Relaxed crystal structures

CsK2Sb (Fm-3m), relaxed in PBE:
{"group": "Fm-3m", "cell": {"a": 8.752}, "sites": [["Sb", "4a", 0, 0, 0], ["Cs", "4b", 0.5, 0.5, 0.5], ["K", "8c", 0.25, 0.25, 0.25]]}
